Relaxed structures: F-43m ZnTe(100) on P-4m2 InGaAs2(001) [zincblende (100)]

2 cells of ZnTe(100) on 2 of InGaAs2(001), with [001] along [110]; the film is strained by −4.0% and −4.0% in the plane and +4.4% along its normal. The learned potential PET-MAD placed the film on the substrate, for up to three pairs of terminations. DFT then relaxed up to 6 Å on each side of the interface, with the rest of the substrate held and the rest of the film rigid, and the same atoms of each slab alone.

The interface (16 As, 8 Ga, 8 In, 12 Te and 12 Zn atoms), relaxed in r2SCAN+rVV10:
56
Lattice="4.1287 4.1287 0 -4.1287 4.1287 0 0 0 53.76" pbc="T T F"
In 0 0.005 6.846
As 0.001 2.473 7.096
As 0.002 5.793 7.098
Ga -2.065 2.064 8.547
Ga 2.063 2.063 8.547
As -2.076 4.127 9.945
As 2.077 4.128 9.943
In 0 0 11.541
In 0 4.129 11.541
As 0 2.064 13.143
As 0 6.193 13.143
Ga -2.064 2.064 14.506
Ga 2.064 2.064 14.506
As -2.064 4.129 15.869
As 2.064 4.129 15.869
In 0 0 17.471
In 0 4.129 17.471
As 0 2.064 19.072
As 0 6.193 19.072
Ga -2.064 2.064 20.435
Ga 2.064 2.064 20.435
As -2.064 4.129 21.798
As 2.064 4.129 21.798
In 0 0 23.399
In 0 4.129 23.399
As -0.004 2.07 24.994
As -0.004 6.188 24.994
Ga 2.06 2.067 26.351
Ga 2.06 6.196 26.352
As -2.182 4.132 27.719
As 2.172 4.132 27.719
In -0.005 4.132 29.097
Zn 4.124 4.132 29.131
Te -0.01 1.981 30.909
Te -0.01 6.283 30.909
Zn 2.054 2.066 32.489
Zn 2.054 6.195 32.489
Te -2.072 4.13 34.077
Te 2.049 4.13 34.077
Zn -0.012 4.129 35.663
Zn 4.117 4.129 35.663
Te -0.012 2.065 37.252
Te -0.012 6.194 37.252
Zn 2.052 2.065 38.841
Zn 2.052 6.194 38.841
Te -2.076 4.129 40.429
Te 2.052 4.129 40.429
Zn -0.012 4.129 42.018
Zn 4.117 4.129 42.018
Te -0.015 2.081 43.608
Te -0.014 6.176 43.609
Zn 2.049 2.061 45.211
Zn 2.051 6.192 45.214
Te -2.425 4.127 46.864
Zn -0.019 4.129 46.92
Te 2.387 4.124 46.863

The strained slab of F-43m ZnTe(100) alone (12 Te and 12 Zn atoms), relaxed in r2SCAN+rVV10:
24
Lattice="4.1287 4.1287 0 -4.1287 4.1287 0 0 0 30.24" pbc="T T F"
Zn 4.114 4.131 7.009
Te -0.013 2.411 7.102
Te -0.013 5.851 7.101
Zn 2.051 2.065 8.746
Zn 2.051 6.194 8.747
Te -2.099 4.129 10.355
Te 2.066 4.129 10.355
Zn -0.017 4.126 11.941
Zn 4.112 4.126 11.941
Te -0.017 2.062 13.53
Te -0.017 6.191 13.53
Zn 2.048 2.062 15.119
Zn 2.048 6.191 15.119
Te -2.081 4.126 16.707
Te 2.048 4.126 16.707
Zn -0.017 4.126 18.296
Zn 4.112 4.126 18.296
Te -0.02 2.078 19.886
Te -0.019 6.173 19.887
Zn 2.044 2.058 21.489
Zn 2.046 6.189 21.492
Te -2.43 4.124 23.142
Te 2.382 4.121 23.141
Zn -0.024 4.126 23.198

The interface (16 As, 8 Ga, 8 In, 12 Te and 12 Zn atoms), relaxed in r2SCAN+rVV10:
56
Lattice="4.1287 4.1287 0 -4.1287 4.1287 0 0 0 53.76" pbc="T T F"
As -2.066 3.893 6.883
As 2.061 4.356 6.882
Ga -2.064 6.188 6.851
In -0.003 4.122 8.573
In -0.003 8.253 8.57
As -0.003 2.058 10.191
As 0.005 6.189 10.191
Ga -2.064 2.064 11.544
Ga 2.064 2.064 11.544
As -2.064 4.129 12.907
As 2.064 4.129 12.907
In 0 0 14.509
In 0 4.129 14.509
As 0 2.064 16.111
As 0 6.193 16.111
Ga -2.064 2.064 17.473
Ga 2.064 2.064 17.473
As -2.064 4.129 18.836
As 2.064 4.129 18.836
In 0 0 20.438
In 0 4.129 20.438
As 0 2.064 22.04
As 0 6.193 22.04
Ga -2.064 2.064 23.402
Ga 2.064 2.064 23.402
As -2.064 4.135 24.76
As 2.064 4.123 24.76
In 0 0.001 26.354
In 0 4.13 26.355
As 0.015 2.065 27.957
As -0.016 6.195 27.957
Ga -2.065 2.067 29.198
Zn 2.064 2.066 29.244
Te -2.067 4.126 30.898
Te 2.062 4.135 30.898
Zn -0.002 4.128 32.481
Zn 4.126 4.128 32.481
Te 0.001 2.064 34.069
Te -0.01 6.192 34.069
Zn 2.059 2.064 35.655
Zn 2.06 6.192 35.655
Te -2.069 4.128 37.244
Te 2.06 4.128 37.244
Zn -0.005 4.128 38.833
Zn 4.124 4.128 38.833
Te -0.005 2.064 40.421
Te -0.005 6.192 40.421
Zn 2.059 2.064 42.01
Zn 2.06 6.192 42.01
Te -2.071 4.111 43.601
Te 2.056 4.144 43.6
Zn -0.007 4.126 45.206
Zn 4.12 4.124 45.203
Te 0.33 2.059 46.855
Te -0.354 6.19 46.856
Zn 2.053 6.192 46.912

The interface (16 As, 8 Ga, 8 In, 12 Te and 12 Zn atoms), relaxed in r2SCAN+rVV10:
56
Lattice="4.1287 4.1287 0 -4.1287 4.1287 0 0 0 56" pbc="T T F"
Ga -2.064 6.188 7.022
As -2.066 3.893 7.054
As 2.061 4.356 7.053
In -0.003 4.122 8.745
In -0.003 8.253 8.741
As -0.003 2.058 10.362
As 0.005 6.189 10.363
Ga -2.064 2.064 11.716
Ga 2.064 2.064 11.716
As -2.064 4.129 13.079
As 2.064 4.129 13.079
In 0 0 14.68
In 0 4.129 14.68
As 0 2.064 16.282
As 0 6.193 16.282
Ga -2.064 2.064 17.645
Ga 2.064 2.064 17.645
As -2.064 4.129 19.008
As 2.064 4.129 19.008
In 0 0 20.609
In 0 4.129 20.609
As 0 2.064 22.211
As 0 6.193 22.211
Ga -2.064 2.064 23.574
Ga 2.064 2.064 23.574
As -2.066 4.141 24.941
As 2.063 4.118 24.941
In -0.001 0.006 26.545
In -0.001 4.134 26.544
As -0.298 2.071 28.147
As 0.288 6.199 28.148
Te 2.057 2.079 29.544
Ga -2.069 2.079 29.865
Zn -2.068 4.067 31.201
Zn 2.06 4.222 31.205
Te -0.003 0.019 32.8
Te -0.004 4.148 32.801
Zn -0.006 2.083 34.398
Zn 0.003 6.213 34.398
Te -2.066 2.085 35.987
Te 2.062 2.085 35.987
Zn -2.066 4.149 37.575
Zn 2.062 4.149 37.575
Te -0.002 0.02 39.164
Te -0.002 4.149 39.164
Zn -0.002 2.085 40.753
Zn -0.002 6.213 40.753
Te -2.066 2.085 42.341
Te 2.062 2.085 42.341
Zn 2.064 4.13 43.926
Zn -2.069 4.17 43.926
Te -0.003 0.021 45.534
Te -0.005 4.144 45.526
Zn -0.541 2.087 47.024
Zn 0.526 6.209 47.019
Te 2.053 6.198 48.977

The strained slab of F-43m ZnTe(100) alone (12 Te and 12 Zn atoms), relaxed in r2SCAN+rVV10:
24
Lattice="4.1287 4.1287 0 -4.1287 4.1287 0 0 0 33.6" pbc="T T F"
Te 2.046 2.081 6.988
Zn 2.066 3.616 8.939
Zn -2.07 4.684 8.947
Te -0.005 0.024 10.439
Te 0 4.153 10.431
Zn -0.021 2.092 12.038
Zn 0.022 6.216 12.037
Te -2.065 2.09 13.622
Te 2.064 2.09 13.622
Zn -2.065 4.154 15.211
Zn 2.064 4.154 15.211
Te 0 0.026 16.799
Te 0 4.154 16.799
Zn 0 2.09 18.388
Zn 0 6.219 18.388
Te -2.065 2.09 19.977
Te 2.064 2.09 19.977
Zn 2.066 4.135 21.561
Zn -2.067 4.175 21.561
Te -0.001 0.027 23.169
Te -0.003 4.149 23.162
Zn -0.539 2.093 24.659
Zn 0.528 6.215 24.654
Te -2.074 2.075 26.612
